Relaxed surfaces of Ba2ZnO3 (Pnma)

Miller indices refer to the conventional cell with roughly a = 10.4 Å, b = 3.7 Å, c = 10.9 Å. A slab's termination, or an adsorbate's site, needn't be the most stable one. Unless it was free, the lattice is the bulk crystal's, which may come from another functional.

A (013) slab (32 Ba, 48 O and 16 Zn atoms), relaxed in r2SCAN with the first 44 atoms held:
96
Lattice="10.3818 0 0 0 15.4267 0 0 0 25.2346" pbc="T T F"
Ba 0.109 3.221 10.695
Ba 5.082 10.934 10.695
Ba 3.465 0.858 10.903
O 0.657 5.991 10.894
Ba 1.726 8.571 10.903
O 4.534 13.705 10.894
O 8.912 1.064 11.11
O 2.835 3.609 11.084
O 6.661 8.777 11.11
O 2.356 11.322 11.084
O 8.026 4.104 11.58
O 3.721 6.65 11.554
O 7.547 11.818 11.58
O 1.47 14.363 11.554
O 5.848 1.722 11.769
Ba 8.656 6.856 11.76
O 9.724 9.435 11.769
Ba 6.917 14.569 11.76
Ba 5.3 4.492 11.969
Ba 10.273 12.206 11.969
Zn 7.711 2.145 12.192
Zn 7.861 9.858 12.192
Zn 2.52 2.993 13.042
Zn 2.67 10.706 13.042
Ba 0.109 0.645 13.266
Ba 5.082 8.358 13.266
O 0.657 3.415 13.466
Ba 1.726 5.995 13.474
O 4.534 11.129 13.466
Ba 3.465 13.708 13.474
O 2.835 1.033 13.655
O 6.661 6.201 13.681
O 2.356 8.746 13.655
O 8.912 13.914 13.681
O 3.721 4.074 14.125
O 1.47 11.787 14.125
O 8.026 1.528 14.151
O 7.547 9.242 14.151
Ba 8.656 4.28 14.331
O 9.724 6.859 14.34
Ba 6.917 11.993 14.331
O 5.848 14.573 14.34
Ba 5.3 1.916 14.54
Ba 10.273 9.63 14.54
Zn 2.844 0.077 8.133
Zn 2.347 7.79 8.133
Ba 10.161 5.938 8.209
Ba 5.412 13.651 8.209
O 4.61 0.816 8.25
O 0.58 8.53 8.25
Ba 3.561 3.403 8.385
Ba 1.63 11.116 8.385
O 2.648 5.918 8.475
O 2.543 13.631 8.475
O 8.923 3.682 8.668
O 6.65 11.396 8.668
O 1.674 1.353 8.888
O 3.517 9.067 8.888
Ba 7.069 1.785 9.133
Ba 8.504 9.499 9.133
O 7.966 6.684 9.204
O 7.607 14.397 9.204
O 5.704 4.302 9.29
O 9.869 12.015 9.29
Ba 5.307 7.166 9.388
Ba 10.266 14.879 9.388
Zn 7.579 4.76 9.508
Zn 7.994 12.473 9.508
Zn 2.507 5.528 10.495
Zn 2.684 13.241 10.495
Zn 7.874 7.323 14.74
Zn 7.698 15.036 14.74
Zn 2.388 0.377 15.726
Zn 2.803 8.091 15.726
Ba 5.075 5.685 15.846
Ba 0.116 13.398 15.846
O 0.513 0.835 15.945
O 4.678 8.549 15.945
O 2.416 6.167 16.031
O 2.775 13.88 16.031
Ba 1.878 3.352 16.102
Ba 3.313 11.065 16.102
O 6.865 3.784 16.347
O 8.708 11.497 16.347
O 3.732 1.455 16.567
O 1.459 9.168 16.567
O 7.734 6.933 16.759
O 7.838 14.646 16.759
Ba 8.752 1.735 16.85
Ba 6.821 9.448 16.85
O 9.801 4.321 16.984
Ba 0.221 6.913 17.025
O 5.771 12.034 16.984
Ba 4.97 14.626 17.025
Zn 8.035 5.06 17.102
Zn 7.538 12.774 17.102

A (012) slab (32 Ba, 48 O and 16 Zn atoms), relaxed in r2SCAN with the first 36 atoms held:
96
Lattice="10.3818 0 0 0 13.1053 0 0 0 28.7525" pbc="T T F"
Ba 1.726 6.299 12.274
O 7.547 9.615 12.301
Zn 2.52 3.27 12.44
O 6.661 6.541 12.436
Ba 10.273 10.072 12.606
O 0.657 3.768 12.772
O 9.724 7.316 12.954
Ba 0.109 1.012 13.12
O 3.721 4.542 13.29
Zn 7.861 7.814 13.286
O 2.835 1.469 13.425
Ba 8.656 4.785 13.452
O 8.026 2.052 13.814
Ba 3.465 11.841 13.788
O 8.912 12.083 13.95
Zn 2.67 8.812 13.953
Ba 5.3 2.508 14.119
O 4.534 9.309 14.285
O 5.848 12.858 14.467
Ba 5.082 6.554 14.633
Zn 7.711 0.25 14.799
O 1.47 10.084 14.803
O 2.356 7.011 14.938
Ba 6.917 10.327 14.965
Ba 1.726 4.277 15.301
O 7.547 7.593 15.328
Zn 2.52 1.249 15.466
O 6.661 4.52 15.463
Ba 10.273 8.05 15.633
O 0.657 1.746 15.799
O 9.724 5.295 15.98
Ba 0.109 12.096 16.146
O 3.721 2.521 16.316
Zn 7.861 5.792 16.313
Ba 8.656 2.763 16.478
O 2.835 12.553 16.451
Zn 2.821 12.614 8.226
O 4.667 13.071 8.323
Ba 5.29 10.595 8.616
O 1.503 0.716 8.749
Ba 6.859 0.948 8.925
O 2.546 10.75 8.895
Ba 1.638 8.334 9.284
O 7.522 11.65 9.438
O 6.712 8.538 9.499
O 0.667 5.759 9.641
Ba 10.289 12.128 9.572
Zn 2.472 5.147 9.664
Ba 0.077 3.145 10.028
O 9.855 9.32 10.018
Zn 7.993 9.821 10.075
O 3.644 6.511 10.185
Ba 8.57 6.821 10.336
O 2.803 3.439 10.476
Ba 3.469 0.884 10.718
O 8.975 1.043 10.808
O 8.076 4.066 10.929
Zn 2.723 10.801 10.934
Ba 5.359 4.663 11.055
O 5.907 1.774 11.203
O 4.585 11.287 11.235
Ba 5.128 8.564 11.544
Zn 7.744 2.282 11.717
O 1.482 12.088 11.714
O 2.354 8.98 11.888
Ba 6.937 12.252 11.98
Ba 3.445 9.916 16.773
O 8.027 0.082 16.864
Zn 2.638 6.78 17.036
O 8.899 10.079 17.039
Ba 5.254 0.498 17.208
O 4.475 7.288 17.549
O 5.796 10.881 17.518
Ba 5.023 4.399 17.698
O 2.306 4.996 17.824
Zn 7.658 11.367 17.819
O 1.406 8.019 17.944
Ba 6.913 8.178 18.034
O 7.579 5.624 18.276
Ba 1.812 2.241 18.416
O 6.737 2.551 18.568
Ba 10.305 5.917 18.725
Zn 2.388 12.347 18.678
O 0.526 12.848 18.735
O 9.714 3.303 19.112
Zn 7.909 3.915 19.088
Ba 0.093 10.04 19.181
O 3.67 0.524 19.253
O 2.86 10.518 19.314
Ba 8.744 0.729 19.468
Ba 3.523 8.114 19.828
O 7.836 11.417 19.857
O 8.879 8.346 20.004
Ba 5.092 11.573 20.136
O 5.715 9.097 20.429
Zn 7.56 9.554 20.527

A (111) slab (32 Ba, 48 O and 16 Zn atoms), relaxed in r2SCAN:
96
Lattice="11.0013 0 0 1.2041 11.4263 0 0 0 28.5364" pbc="T T F"
Ba 7.419 4.866 7.869
Ba 11.024 6.18 8.019
Ba 4.841 1.186 8.207
O 2.2 4.913 8.324
O 9.844 3.961 8.413
O 2.436 0.118 8.494
O 7.09 2.374 8.887
Zn 3.876 4.378 8.92
Zn 8.97 2.36 9.037
Ba 1.174 2.575 8.971
Zn 4.53 10 9.112
O 8.523 6.632 9.158
O 10.06 9.627 9.161
O 5.425 5.316 9.258
Ba 1.43 10.215 9.412
O 6.33 10.542 9.503
O 10.101 1.112 9.833
O 3.745 8.561 10.05
O 3.714 2.702 10.064
Zn 9.554 8.066 10.072
O 11.295 7.096 10.345
Ba 6.431 7.724 10.446
Ba 8.814 11.274 10.466
Ba 2.581 6.284 10.785
Ba 9.641 5.074 11.185
Ba 6.091 3.657 11.295
O 0.988 3.815 11.357
Ba 3.649 0.31 11.603
O 8.609 8.579 11.846
Zn 2.736 3.235 11.916
Zn 3.428 9.001 12.037
O 2.238 10.543 11.965
O 7.091 5.899 12.335
Ba 10.772 1.537 12.399
O 8.446 2.94 12.391
O 5.839 1.106 12.547
O 3.9 4.533 12.707
Ba 11.192 8.958 12.791
O 5.191 9.351 12.776
Zn 8.303 7.126 13.225
O 2.533 7.565 13.151
O 9.931 11.305 13.208
Zn 7.592 1.472 13.35
O 2.384 1.824 13.445
O 10.037 6.338 13.632
Ba 7.484 10.127 13.796
Ba 5.091 6.676 13.895
Ba 1.317 5.074 13.968
Ba 4.706 2.685 14.641
Ba 8.48 4.288 14.568
Ba 3.517 10.661 14.74
O 10.761 3.023 14.904
O 7.414 7.537 15.092
Zn 2.205 7.89 15.187
Zn 1.494 2.236 15.312
O 1.07 9.483 15.328
O 7.264 1.796 15.385
Ba 9.606 0.404 15.746
O 4.606 0.01 15.761
O 5.897 4.828 15.83
O 3.959 8.255 15.989
O 1.352 6.422 16.146
Ba 10.027 7.824 16.138
O 2.707 3.462 16.201
Zn 6.37 0.36 16.499
Zn 7.061 6.127 16.62
O 8.764 10.245 16.571
O 1.188 0.783 16.691
Ba 6.148 9.052 16.934
O 8.809 5.546 17.179
Ba 3.707 5.705 17.241
Ba 11.157 4.288 17.352
Ba 7.216 3.078 17.752
Ba 3.367 1.638 18.09
Ba 2.187 9.513 18.07
O 9.504 2.265 18.191
O 6.052 0.8 18.487
Zn 0.243 1.296 18.464
O 6.083 6.659 18.472
O 10.697 8.25 18.704
O 4.672 10.246 19.033
Ba 9.571 10.573 19.124
O 4.372 4.045 19.278
O 1.274 2.729 19.379
Zn 6.471 10.788 19.425
O 11.943 11.161 19.375
Zn 0.827 7.001 19.499
Zn 5.921 4.984 19.616
Ba 8.623 6.787 19.565
O 2.707 6.987 19.649
O 7.361 9.243 20.043
O 10.955 5.401 20.123
O 7.598 4.448 20.213
Ba 4.956 8.175 20.33
Ba 9.775 3.182 20.517
Ba 2.378 4.495 20.667

A (011) slab (24 Ba, 36 O and 12 Zn atoms), relaxed in r2SCAN:
72
Lattice="10.3818 0 0 0 11.4896 0 0 0 25.7761" pbc="T T F"
Zn 2.511 4.618 8.223
O 0.657 4.945 8.174
Zn 2.68 10.363 8.223
O 4.533 10.69 8.174
O 1.318 0.115 8.395
O 3.873 5.86 8.395
Ba 6.8 0.13 8.496
Ba 8.772 5.874 8.496
Ba 0.236 2.498 9.009
Ba 4.955 8.243 9.009
O 2.818 3.081 9.495
O 2.373 8.826 9.495
O 8.138 3.749 9.633
O 7.434 9.494 9.633
Ba 5.342 4.319 9.719
Ba 10.231 10.064 9.719
Ba 3.503 0.711 10.347
Ba 1.688 6.456 10.347
O 8.994 0.779 10.371
O 6.578 6.524 10.371
O 5.938 1.549 10.489
O 9.635 7.293 10.489
Zn 7.764 2.219 10.833
Zn 7.809 7.964 10.833
Zn 2.514 3.509 11.435
Zn 2.677 9.254 11.435
O 0.644 4.009 11.595
O 4.546 9.754 11.595
O 3.792 4.931 11.837
O 1.399 10.675 11.837
Ba 8.662 5.072 11.961
Ba 6.911 10.817 11.961
Ba 0.117 1.433 12.556
Ba 5.074 7.177 12.556
O 2.825 2.042 12.864
O 8.016 2.55 12.912
O 2.366 7.787 12.864
O 7.556 8.295 12.912
Ba 5.308 3.159 13.22
Ba 10.265 8.904 13.22
Ba 1.72 5.265 13.815
Ba 3.471 11.009 13.815
O 6.59 5.406 13.939
O 8.983 11.151 13.939
O 5.835 0.583 14.181
O 9.737 6.328 14.181
Zn 7.705 1.083 14.341
Zn 7.868 6.827 14.341
Zn 2.573 2.373 14.943
Zn 2.618 8.118 14.943
O 0.747 3.043 15.287
O 4.444 8.788 15.287
O 3.804 3.813 15.405
Ba 8.694 3.881 15.429
O 1.387 9.558 15.405
Ba 6.879 9.626 15.429
Ba 0.151 0.273 16.057
O 2.947 0.843 16.143
Ba 5.04 6.018 16.057
O 2.244 6.588 16.143
O 8.009 1.511 16.281
O 7.564 7.256 16.281
Ba 5.427 2.094 16.767
Ba 10.146 7.839 16.767
Ba 1.61 4.462 17.28
Ba 3.581 10.207 17.28
O 6.509 4.476 17.381
O 9.063 10.221 17.381
O 9.724 5.392 17.602
Zn 7.871 5.718 17.553
O 5.848 11.137 17.602
Zn 7.702 11.463 17.553
